Relaxed structures: GaP0.25Sb0.75/In0.1875Al0.8125P on In0.1875Ga0.8125As(110)

Each layer is strained to the substrate's lattice, and an alloy is one quasirandom cell.

Bulk GaP0.25Sb0.75, strained in its (110) plane (16 Ga, 4 P and 12 Sb atoms), relaxed in r2SCAN+rVV10:
32
Lattice="8.1077 0 0 0 11.466 0 0 0 8.5911" pbc="T T T"
P 1.996 4.247 1.11
Sb 6.1 4.233 1.09
Ga 3.889 5.639 1.096
Ga 0.153 5.679 1.082
P 1.991 10.044 1.098
Sb 6.103 10.055 1.101
Ga 3.898 11.373 1.083
Ga 0.146 0.028 1.212
Ga 1.919 2.883 3.082
P 0.105 1.377 3.186
Sb 4.015 1.378 3.198
Ga 6.254 2.697 3.206
Sb 0.075 7.179 3.202
Sb 3.964 7.172 3.197
Ga 6.071 8.589 3.204
Ga 2.021 8.86 3.219
Ga 0.168 0.062 5.212
Sb 6.109 4.234 5.334
P 1.993 10.052 5.336
Sb 6.098 10.061 5.343
Sb 2.007 4.205 5.361
Ga 0.037 5.8 5.376
Ga 4.023 5.761 5.354
Ga 3.875 11.42 5.365
Sb 0.075 1.348 7.531
Sb 3.972 1.372 7.545
Ga 6.09 2.813 7.509
Sb 0.07 7.177 7.549
Sb 3.976 7.184 7.543
Ga 6.097 8.638 7.537
Ga 1.993 8.882 7.511
Ga 2.008 3.011 7.686

Bulk In0.1875Al0.8125P, strained in its (110) plane (In0.1875Al0.8125P), relaxed in r2SCAN+rVV10:
{"group": "Pmm2", "cell": {"a": 7.684, "b": 8.108, "c": 11.466}, "sites": [["Al", "1b", 0, 0.5, 0.9981], ["Al", "1c", 0.5, 0, 0.5008], ["Al", "1c", 0.5, 0, 0.9996], ["Al", "1d", 0.5, 0.5, 0.4995], ["Al", "1d", 0.5, 0.5, 0.9985], ["Al", "4i", 0.2556, 0.252, 0.7507], ["Al", "4i", 0.2566, 0.2515, 0.2462], ["In", "1a", 0, 0, 0.497], ["In", "1a", 0, 0, 0.9969], ["In", "1b", 0, 0.5, 0.4969], ["P", "2e", 0.2614, 0, 0.6343], ["P", "2e", 0.2635, 0, 0.1319], ["P", "2f", 0.2519, 0.5, 0.1244], ["P", "2f", 0.2632, 0.5, 0.6323], ["P", "2g", 0, 0.2502, 0.3609], ["P", "2g", 0, 0.2627, 0.8694], ["P", "2h", 0.5, 0.2496, 0.8804], ["P", "2h", 0.5, 0.2513, 0.3789]]}

A superlattice of the two layers (26 Al, 32 Ga, 6 In, 40 P and 24 Sb atoms), relaxed in r2SCAN:
128
Lattice="8.1077 0 0 0 11.466 0 0 0 32.5506" pbc="T T T"
Ga 3.914 0.016 0.89
Ga 0.133 5.752 0.931
P 1.993 4.276 0.987
Ga 3.9 5.709 0.985
Sb 6.102 10.084 1.003
Ga 0.127 0.129 1.079
Sb 6.097 4.269 1.068
P 1.996 10.097 1.055
Ga 1.919 2.959 2.997
P 0.106 1.431 3.1
Sb 4.01 1.423 3.08
Sb 0.081 7.246 3.085
Sb 3.958 7.234 3.108
Ga 6.067 8.666 3.148
Ga 6.251 2.751 3.184
Ga 2.026 8.948 3.18
Ga 0.168 0.124 5.129
Ga 3.877 0.022 5.271
Sb 2.007 4.262 5.288
Sb 6.112 4.3 5.297
Ga 4.022 5.822 5.262
Ga 0.042 5.871 5.268
P 1.995 10.119 5.289
Sb 6.099 10.124 5.295
Sb 0.074 1.41 7.447
Sb 3.978 1.434 7.467
Ga 6.093 2.882 7.473
Sb 0.072 7.238 7.459
Sb 3.982 7.248 7.451
Ga 6.102 8.706 7.494
Ga 1.998 8.943 7.455
Ga 2.01 3.07 7.623
P 1.999 4.318 9.631
Sb 6.102 4.299 9.648
Ga 0.154 5.745 9.59
Ga 3.893 5.706 9.587
P 1.996 10.112 9.627
Ga 3.905 11.442 9.611
Ga 0.147 0.091 9.714
Sb 6.106 10.107 9.667
Ga 1.917 2.979 11.624
P 0.113 1.455 11.67
Sb 4.009 1.461 11.729
Sb 0.092 7.221 11.729
Sb 3.961 7.231 11.685
Ga 2.024 8.928 11.747
Ga 6.258 2.759 11.768
Ga 6.082 8.626 11.776
Ga 0.158 0.136 13.664
Ga 4.041 5.79 13.808
P 2.001 10.14 13.848
Ga 3.899 0.032 13.892
Sb 2.006 4.255 13.945
Sb 6.113 4.273 13.921
Ga 0.023 5.866 13.924
Sb 6.109 10.132 13.9
Sb 4.038 7.258 15.946
Sb 0.022 1.406 15.956
Ga 2.038 8.9 15.973
Sb 0.016 7.305 16.063
Sb 4.04 1.328 16.154
Ga 2.047 2.944 16.231
Ga 6.067 2.925 16.169
Ga 6.063 8.825 16.19
P 6.076 4.112 18.206
In 4.051 5.652 18.22
P 2.127 9.916 18.174
P 2.034 4.123 18.255
In 0.005 5.624 18.264
P 5.976 9.931 18.278
In 0.003 11.329 18.252
Al 4.043 11.32 18.346
Al 2.04 8.525 20.132
P 4.052 1.386 20.185
P 8.105 1.465 20.233
Al 2.037 2.758 20.187
Al 6.067 2.766 20.163
P 4.053 7.191 20.246
P 8.106 7.215 20.246
Al 6.066 8.523 20.191
P 6.069 4.284 22.039
P 2.023 10.031 22.018
P 6.082 10.037 22.048
Al 0 11.402 22.049
P 2.033 4.283 22.056
Al 0 5.677 22.066
Al 4.049 5.661 22.058
Al 4.051 11.387 22.066
P -0.001 1.445 23.879
Al 2.036 2.761 23.923
Al 6.066 2.758 23.907
P 4.05 7.186 23.879
P 8.106 7.212 23.892
Al 2.04 8.55 23.915
Al 6.063 8.546 23.922
P 4.049 1.366 23.963
P 2.023 4.072 25.897
P 6.079 4.076 25.875
In 4.05 5.637 25.912
In 8.106 5.638 25.902
P 2.125 9.905 25.894
P 5.975 9.911 25.878
Al 4.049 11.379 25.885
In 8.104 11.372 25.918
P 4.054 1.355 27.813
Al 6.063 2.761 27.843
Al 6.06 8.561 27.839
Al 2.037 2.743 27.86
P 4.056 7.195 27.94
P 8.099 7.224 27.906
Al 2.04 8.545 27.868
P 8.099 1.439 27.967
P 2.03 4.295 29.695
P 6.07 4.29 29.696
Al 0.012 5.665 29.714
P 6.076 10.016 29.729
Al 4.038 11.384 29.721
Al 4.035 5.669 29.761
P 2.026 10.023 29.761
Al 0.01 11.383 29.8
P 4.002 1.449 31.547
Al 6.081 2.712 31.513
Al 6.088 8.421 31.53
P 0.044 1.446 31.641
Al 2.017 2.853 31.598
P 0.048 7.153 31.578
P 4.001 7.151 31.637
Al 2.014 8.585 31.679
